Relaxed structures: R-3 ZnSnF6(01-12) on P31c Si3N4(10-10)

3 cells of ZnSnF6(01-12) on 2 of Si3N4(10-10), with [01-1-1] along [0001]; the film is strained by +3.2% and +2.4% in the plane and +0.1% along its normal. The learned potential PET-MAD placed the film on the substrate, for up to three pairs of terminations. DFT then relaxed up to 6 Å on each side of the interface, with the rest of the substrate held and the rest of the film rigid, and the same atoms of each slab alone.

The strained slab of R-3 ZnSnF6(01-12) alone (90 F, 15 Sn and 15 Zn atoms), relaxed in r2SCAN+rVV10:
120
Lattice="5.6136 0 0 0 15.4883 0 0 0 32" pbc="T T F"
F 1.124 0.96 6.712
F 1.124 6.123 6.712
F 1.124 11.286 6.712
F 2.179 3.887 8.128
F 5.005 4.35 8.085
F 2.179 9.05 8.128
F 5.005 9.513 8.085
F 2.179 14.213 8.128
F 5.005 14.675 8.085
Sn 1.007 0.304 8.483
Sn 1.007 5.466 8.483
Sn 1.007 10.629 8.483
Zn 3.797 2.925 8.721
Zn 3.797 8.087 8.721
Zn 3.797 13.25 8.721
F 2.656 1.327 9.008
F 5.4 1.808 8.997
F 2.656 6.49 9.008
F 5.4 6.971 8.997
F 2.656 11.653 9.008
F 5.4 12.134 8.997
F 0.865 4.882 10.383
F 0.865 10.045 10.383
F 0.865 15.208 10.383
F 3.663 3.686 10.531
F 3.663 8.849 10.531
F 3.663 14.012 10.531
F 4.576 1.38 11.84
F 1.83 1.979 11.823
F 4.576 6.543 11.84
F 1.83 7.142 11.823
F 4.576 11.705 11.84
F 1.83 12.305 11.823
Zn 0.676 0.356 12.287
Sn 3.478 2.949 12.346
Zn 0.676 5.519 12.287
Sn 3.478 8.111 12.346
Zn 0.676 10.682 12.287
Sn 3.478 13.274 12.346
F 5.145 3.898 12.836
F 2.401 4.545 12.81
F 5.145 9.06 12.836
F 2.401 9.708 12.81
F 5.145 14.223 12.836
F 2.401 14.87 12.81
F 0.437 1.075 14.172
F 3.236 2.246 14.161
F 0.437 6.238 14.172
F 3.236 7.408 14.161
F 0.437 11.401 14.172
F 3.236 12.571 14.161
F 1.268 3.932 15.515
F 4.142 4.573 15.501
F 1.268 9.095 15.515
F 4.142 9.736 15.501
F 1.268 14.258 15.515
F 4.142 14.899 15.501
Sn 0.197 0.367 16.008
Zn 2.998 2.948 16.012
Sn 0.197 5.529 16.008
Zn 2.998 8.111 16.012
Sn 0.197 10.692 16.008
Zn 2.998 13.273 16.012
F 1.864 1.316 16.522
F 4.733 1.963 16.496
F 1.864 6.479 16.522
F 4.733 7.126 16.496
F 1.864 11.642 16.522
F 4.733 12.289 16.496
F 5.569 4.827 17.847
F 5.569 9.99 17.847
F 5.569 15.152 17.847
F 2.77 3.657 17.858
F 2.77 8.819 17.858
F 2.77 13.982 17.858
F 3.601 1.351 19.201
F 0.861 1.992 19.187
F 3.601 6.513 19.201
F 0.861 7.155 19.187
F 3.601 11.676 19.201
F 0.861 12.317 19.187
Zn 5.331 0.366 19.698
Sn 2.53 2.948 19.694
Zn 5.331 5.529 19.698
Sn 2.53 8.111 19.694
Zn 5.331 10.692 19.698
Sn 2.53 13.274 19.694
F 4.186 3.912 20.204
F 1.429 4.518 20.191
F 4.186 9.075 20.204
F 1.429 9.681 20.191
F 4.186 14.237 20.204
F 1.429 14.844 20.191
F 2.345 2.2 21.506
F 2.345 7.362 21.506
F 2.345 12.525 21.506
F 5.136 1.002 21.624
F 5.136 6.165 21.624
F 5.136 11.328 21.624
F 0.612 4.074 23.009
F 3.346 4.552 22.993
F 0.612 9.237 23.009
F 3.346 9.715 22.993
F 0.612 14.4 23.009
F 3.346 14.878 22.993
Zn 2.211 2.968 23.323
Zn 2.211 8.131 23.323
Zn 2.211 13.294 23.323
Sn 4.999 0.418 23.526
Sn 4.999 5.581 23.526
Sn 4.999 10.743 23.526
F 1.003 1.535 23.943
F 3.822 1.994 23.905
F 1.003 6.698 23.943
F 3.822 7.157 23.905
F 1.003 11.861 23.943
F 3.822 12.32 23.905
F 4.875 4.896 25.292
F 4.875 10.059 25.292
F 4.875 15.222 25.292

The interface (90 F, 96 N, 72 Si, 15 Sn and 15 Zn atoms), relaxed in r2SCAN+rVV10:
288
Lattice="5.6136 0 0 0 15.4883 0 0 0 53.76" pbc="T T F"
Si 5.57 0.753 7.279
Si 5.57 8.497 7.279
N 1.598 1.053 7.421
N 1.598 8.797 7.421
N 2.188 3.832 7.556
N 2.188 11.576 7.556
N 4.275 1.631 7.752
N 0.08 6.882 7.771
N 4.275 9.376 7.752
N 0.08 14.626 7.771
Si 2.639 2.337 7.904
Si 2.639 10.081 7.904
N 2.951 6.314 8.128
N 2.951 14.058 8.128
Si 1.681 7.311 8.382
Si 1.681 15.055 8.382
Si 2.659 4.718 8.871
Si 4.455 6.425 8.89
Si 2.659 12.462 8.871
Si 4.455 14.169 8.89
Si 4.406 1.581 9.57
N 4.346 4.861 9.567
Si 4.406 9.325 9.57
N 4.346 12.605 9.567
N 2.893 2.305 9.721
N 2.893 10.049 9.721
N 0.167 2.429 10.059
N 1.585 7.73 10.051
N 4.462 7.704 10.065
N 0.167 10.174 10.059
N 4.462 15.448 10.065
N 1.585 15.474 10.051
N 1.467 4.974 10.185
N 1.467 12.718 10.185
Si 5.582 4.106 10.496
Si 5.582 11.85 10.496
Si 1.6 1.611 10.583
Si 1.6 9.356 10.583
Si 1.617 6.413 11.135
Si 1.617 14.157 11.135
Si 4.442 7.4 11.738
Si 4.442 15.145 11.738
N 3.018 6.502 12.133
N 3.018 14.246 12.133
N 5.298 3.872 12.229
N 0.223 6.506 12.156
N 5.298 11.616 12.229
N 0.223 14.25 12.156
N 1.53 1.687 12.304
N 1.53 9.431 12.304
N 4.337 1.158 12.609
N 4.337 8.902 12.609
Si 5.612 2.301 12.88
Si 5.612 10.045 12.88
Si 5.612 5.221 13.264
Si 5.612 12.966 13.264
Si 2.806 1.349 13.429
Si 2.806 9.093 13.429
Si 2.806 6.173 13.813
Si 2.806 13.917 13.813
N 1.53 5.03 14.084
N 1.53 12.774 14.084
N 4.337 5.559 14.389
N 4.337 13.303 14.389
N 2.491 0 14.464
N 2.491 7.744 14.464
N 3.025 2.628 14.587
N 0.218 2.664 14.566
N 0.218 10.409 14.566
N 3.025 10.372 14.587
Si 1.64 3.558 15
Si 1.64 11.303 15
Si 4.447 2.557 15.578
Si 4.447 10.301 15.578
Si 4.447 5.501 16.122
Si 4.447 13.245 16.122
Si 2.806 0.222 16.15
Si 2.806 7.966 16.15
N 4.337 1.028 16.395
N 4.337 8.772 16.395
N 1.644 3.872 16.7
N 4.45 3.872 16.7
N 0.218 6.324 16.721
N 3.025 6.324 16.679
N 1.644 11.616 16.7
N 4.45 11.616 16.7
N 0.218 14.068 16.721
N 3.025 14.068 16.679
N 1.53 1.028 17.005
N 1.53 8.772 17.005
Si 5.612 0.222 17.249
Si 5.612 7.966 17.249
Si 1.64 5.501 17.278
Si 1.64 13.245 17.278
Si 1.64 2.557 17.821
Si 1.64 10.301 17.821
Si 4.447 3.558 18.399
Si 4.447 11.303 18.399
N 0.218 2.628 18.812
N 3.025 2.664 18.833
N 0.218 10.372 18.812
N 3.025 10.409 18.833
N 5.298 0 18.935
N 5.298 7.744 18.935
N 1.53 5.559 19.011
N 1.53 13.303 19.011
N 4.337 5.03 19.316
N 4.337 12.774 19.316
Si 5.612 6.173 19.586
Si 5.612 13.917 19.586
Si 5.612 1.349 19.97
Si 5.612 9.093 19.97
Si 2.806 5.221 20.136
Si 2.806 12.966 20.136
Si 2.806 2.301 20.52
Si 2.806 10.045 20.52
N 1.53 1.158 20.79
N 1.53 8.902 20.79
N 4.357 1.712 21.101
N 4.359 9.468 21.097
N 2.511 3.882 21.192
N 3.037 6.513 21.238
N 2.51 11.629 21.207
N 0.216 6.506 21.263
N 3.031 14.25 21.26
N 0.207 14.256 21.272
Si 1.641 7.404 21.66
Si 1.635 15.147 21.683
Si 4.428 6.42 22.263
Si 4.424 14.16 22.288
Si 4.418 1.623 22.832
Si 4.417 9.38 22.825
Si 2.787 4.101 22.908
Si 2.782 11.861 22.936
N 4.277 4.979 23.221
N 4.285 12.719 23.248
N 2.987 2.438 23.341
N 1.668 7.71 23.324
N 4.403 7.745 23.336
N 2.984 10.187 23.352
N 1.656 15.452 23.36
N 4.382 15.48 23.377
N 0.098 2.314 23.702
N 0.097 10.048 23.713
N 1.541 4.861 23.812
Si 1.634 1.588 23.887
Si 1.633 9.323 23.882
N 1.56 12.633 23.881
Si 5.49 4.714 24.5
Si 1.672 6.428 24.495
Si 5.492 12.462 24.541
Si 1.653 14.21 24.586
Si 4.477 7.322 25.014
Si 4.445 15.093 25.075
N 0.15 6.312 25.25
N 0.11 14.06 25.299
Si 5.5 2.302 25.522
Si 5.482 9.999 25.532
N 1.52 1.66 25.642
N 2.917 6.832 25.579
N 1.499 9.322 25.645
N 2.865 14.687 25.712
N 5.053 3.835 25.858
N 5.054 11.537 25.868
N 4.418 1.078 26.024
N 4.379 8.77 26.017
Si 2.732 8.396 26.265
Si 2.762 0.806 26.35
F 2.266 7.978 27.813
F 2.533 1.018 27.991
F 2.223 11.851 28.02
F 1.329 3.833 29.129
F 4.118 3.404 29.215
F 4.065 13.817 29.186
F 1.32 14.322 29.236
F 4.223 8.781 29.342
Zn 5.366 4.901 29.676
F 3.771 6.144 29.748
F 1.425 9.362 29.664
Sn 2.452 12.737 29.675
Sn 2.514 2.346 29.788
Sn 2.583 7.749 29.83
F 1.002 6.535 29.868
Zn 5.292 15.174 29.893
Zn 5.323 10.296 29.984
F 0.809 1.329 30.109
F 3.715 0.825 30.309
F 3.642 11.248 30.295
F 0.74 11.906 30.342
F 5.474 4.36 31.622
F 2.661 13.389 31.559
F 2.618 3.053 31.651
F 2.747 8.195 31.727
F 5.428 9.385 31.749
F 5.481 14.511 31.732
F 1.682 0.756 33.008
F 4.556 1.354 33.042
F 1.689 5.929 33.006
F 4.548 6.52 33.042
F 1.683 11.082 33.019
F 4.551 11.686 33.052
Zn 2.843 2.369 33.528
Sn 0.041 4.945 33.524
Zn 2.838 12.709 33.474
Sn 0.039 15.269 33.548
Zn 2.844 7.525 33.58
Sn 0.036 10.113 33.56
F 1.117 3.349 34.019
F 3.986 3.996 34.044
F 1.117 8.512 34.019
F 3.986 9.159 34.044
F 1.117 13.675 34.019
F 3.986 14.322 34.044
F 0.281 0.485 35.37
F 3.08 1.656 35.38
F 0.281 5.648 35.37
F 3.08 6.819 35.38
F 0.281 10.811 35.37
F 3.08 11.981 35.38
F 4.989 3.321 36.71
F 2.249 3.962 36.724
F 4.989 8.483 36.71
F 2.249 9.125 36.724
F 4.989 13.646 36.71
F 2.249 14.287 36.724
Sn 3.32 2.364 37.216
Zn 0.519 4.946 37.22
Sn 3.32 7.527 37.216
Zn 0.519 10.109 37.22
Sn 3.32 12.69 37.216
Zn 0.519 15.272 37.22
F 4.397 0.768 37.705
F 1.654 1.415 37.73
F 4.397 5.93 37.705
F 1.654 6.577 37.73
F 4.397 11.093 37.705
F 1.654 11.74 37.73
F 3.562 3.067 39.056
F 0.747 4.237 39.066
F 3.562 8.23 39.056
F 0.747 9.4 39.066
F 3.562 13.392 39.056
F 0.747 14.563 39.066
F 2.657 0.739 40.396
F 5.53 1.38 40.41
F 2.657 5.902 40.396
F 5.53 6.543 40.41
F 2.657 11.065 40.396
F 5.53 11.706 40.41
Zn 3.8 2.365 40.906
Sn 0.987 4.946 40.902
Zn 3.8 7.527 40.906
Sn 0.987 10.108 40.902
Zn 3.8 12.69 40.906
Sn 0.987 15.271 40.902
F 2.089 3.375 41.4
F 4.944 3.982 41.413
F 2.089 8.538 41.4
F 4.944 9.145 41.413
F 2.089 13.701 41.4
F 4.944 14.307 41.413
F 1.172 0.531 42.715
F 1.172 5.694 42.715
F 1.172 10.857 42.715
F 3.995 1.729 42.833
F 3.995 6.892 42.833
F 3.995 12.054 42.833
F 0.172 3.341 44.201
F 2.905 3.82 44.217
F 0.172 8.504 44.201
F 2.905 8.982 44.217
F 0.172 13.667 44.201
F 2.905 14.145 44.217
Zn 1.307 4.925 44.531
Zn 1.307 10.088 44.531
Zn 1.307 15.251 44.531
Sn 4.132 2.313 44.735
Sn 4.132 7.476 44.735
Sn 4.132 12.639 44.735
F 5.309 0.737 45.114
F 5.309 5.9 45.114
F 5.309 11.062 45.114
F 2.514 1.196 45.151
F 2.514 6.359 45.151
F 2.514 11.521 45.151
F 4.256 2.998 46.501
F 4.256 8.16 46.501
F 4.256 13.323 46.501
